Relaxed structures: Pa-3 RuSe2(100) on Fm-3m NiO(100)

1 cell of RuSe2(100) on 2 of NiO(100), with [001] along [01-1]; the film is strained by −1.4% and −1.6% in the plane and +0.7% along its normal. The learned potential PET-MAD placed the film on the substrate, for up to three pairs of terminations. DFT then relaxed up to 6 Å on each side of the interface, with the rest of the substrate held and the rest of the film rigid, and the same atoms of each slab alone.

The interface (36 Ni, 36 O, 16 Ru and 32 Se atoms), relaxed in r2SCAN+rVV10:
120
Lattice="0 5.8625 0 -5.8727 0 0 0 0 56" pbc="T T F"
O -4.407 1.442 6.977
O -1.47 1.442 6.977
Ni -2.939 2.907 6.991
Ni -0.003 2.907 6.991
O -4.407 4.373 6.976
O -1.471 4.373 6.976
Ni -2.939 5.839 6.988
Ni -0.003 5.839 6.988
Ni -4.407 1.441 9.087
Ni -1.471 1.441 9.087
O -2.939 2.906 9.108
O -0.003 2.906 9.108
Ni -4.407 4.372 9.087
Ni -1.471 4.372 9.087
O -2.938 5.838 9.105
O -0.002 5.838 9.105
O -4.405 1.441 11.208
O -1.469 1.441 11.208
Ni -2.937 2.906 11.191
Ni -0.001 2.906 11.191
O -4.406 4.372 11.209
O -1.469 4.372 11.209
Ni -2.938 5.838 11.19
Ni -0.001 5.838 11.19
Ni -4.404 1.44 13.3
Ni -1.468 1.44 13.3
O -2.936 2.906 13.3
O 0 2.906 13.3
Ni -4.404 4.371 13.3
Ni -1.468 4.371 13.3
O -2.936 5.837 13.3
O 0 5.837 13.3
O -4.404 1.445 15.374
O -1.468 1.445 15.374
Ni -2.936 2.911 15.374
Ni 0 2.911 15.374
O -4.404 4.376 15.374
O -1.468 4.376 15.374
Ni -2.936 5.842 15.374
Ni 0 5.842 15.374
Ni -4.404 1.45 17.449
Ni -1.468 1.45 17.449
O -2.936 2.916 17.449
O 0 2.916 17.449
Ni -4.404 4.382 17.449
Ni -1.468 4.382 17.449
O -2.936 5.847 17.449
O 0 5.847 17.449
O -4.404 1.462 19.516
O -1.467 1.462 19.523
Ni -2.932 2.928 19.52
Ni -0.004 2.928 19.529
O -4.404 4.392 19.516
O -1.468 4.394 19.523
Ni -2.932 5.859 19.529
Ni -0.003 5.859 19.52
O -2.922 0.015 21.602
O -0.008 0.005 21.588
Ni -4.406 1.48 21.58
Ni -1.466 1.479 21.619
O -2.927 2.936 21.588
O -0.012 2.946 21.602
Ni -4.402 4.411 21.58
Ni -1.468 4.41 21.619
Ni -0.003 0.045 23.638
O -4.413 1.498 23.561
Ni -2.931 2.976 23.638
O -4.393 4.43 23.562
Ni -2.954 0.025 23.722
O -1.464 1.501 23.665
Ni -5.852 2.957 23.722
O -1.47 4.431 23.666
Se -3.613 0.267 26.06
Se -5.187 3.199 26.06
Ru -2.958 2.432 26.832
Ru -5.843 5.364 26.833
Se -0.708 1.754 27.455
Se -2.22 4.685 27.455
Se -3.642 1.802 29.005
Se -5.157 4.734 29.005
Ru -5.871 2.513 29.732
Ru -2.927 5.444 29.732
Se -0.697 0.284 30.468
Se -2.229 3.215 30.468
Se -3.631 0.287 31.999
Se -5.167 3.219 31.999
Ru -2.931 2.519 32.726
Ru -5.867 5.451 32.727
Se -0.695 1.819 33.454
Se -2.23 4.75 33.454
Se -3.631 1.818 34.997
Se -5.167 4.749 34.997
Ru -5.867 2.518 35.725
Ru -2.931 5.45 35.724
Se -0.695 0.287 36.452
Se -2.23 3.219 36.452
Se -3.631 0.287 37.995
Se -5.167 3.219 37.995
Ru -2.931 2.519 38.722
Ru -5.867 5.451 38.723
Se -0.695 1.819 39.451
Se -2.23 4.75 39.45
Se -3.631 1.818 40.993
Se -5.167 4.749 40.994
Ru -5.867 2.518 41.721
Ru -2.931 5.45 41.721
Se -0.695 0.287 42.449
Se -2.23 3.219 42.448
Se -3.64 0.301 43.992
Se -5.154 3.231 43.993
Ru -2.925 2.521 44.726
Ru -5.866 5.453 44.726
Se -0.7 1.806 45.436
Se -2.221 4.738 45.435
Se -3.634 1.767 47.049
Se -5.163 4.696 47.047
Ru -0.057 2.428 47.581
Ru -2.868 5.359 47.579
Se -0.693 0.258 48.439
Se -2.235 3.193 48.442

The strained slab of Pa-3 RuSe2(100) alone (16 Ru and 32 Se atoms), relaxed in r2SCAN+rVV10:
48
Lattice="0 5.8625 0 -5.8727 0 0 0 0 35.84" pbc="T T F"
Se -3.631 0.331 6.72
Se -5.164 3.262 6.721
Ru -2.97 2.491 7.551
Ru -5.826 5.423 7.55
Se -0.694 1.821 8.139
Se -2.229 4.752 8.139
Se -3.637 1.861 9.703
Se -5.159 4.792 9.702
Ru -5.869 2.574 10.424
Ru -2.927 5.505 10.423
Se -0.697 0.343 11.164
Se -2.226 3.274 11.164
Se -3.63 0.344 12.695
Se -5.165 3.276 12.695
Ru -2.929 2.576 13.422
Ru -5.865 5.508 13.423
Se -0.693 1.876 14.151
Se -2.228 4.807 14.15
Se -3.63 1.875 15.693
Se -5.165 4.806 15.694
Ru -5.865 2.575 16.421
Ru -2.929 5.507 16.421
Se -0.693 0.344 17.149
Se -2.228 3.276 17.148
Se -3.63 0.344 18.692
Se -5.165 3.276 18.692
Ru -2.929 2.576 19.419
Ru -5.865 5.508 19.419
Se -0.693 1.876 20.147
Se -2.228 4.807 20.147
Se -3.63 1.875 21.69
Se -5.165 4.806 21.69
Ru -5.865 2.575 22.418
Ru -2.929 5.507 22.417
Se -0.693 0.344 23.145
Se -2.228 3.276 23.145
Se -3.638 0.358 24.688
Se -5.153 3.288 24.69
Ru -2.924 2.578 25.423
Ru -5.864 5.51 25.422
Se -0.699 1.863 26.133
Se -2.219 4.795 26.131
Se -3.633 1.824 27.745
Se -5.162 4.753 27.744
Ru -0.056 2.485 28.278
Ru -2.866 5.415 28.275
Se -0.691 0.315 29.135
Se -2.233 3.25 29.138
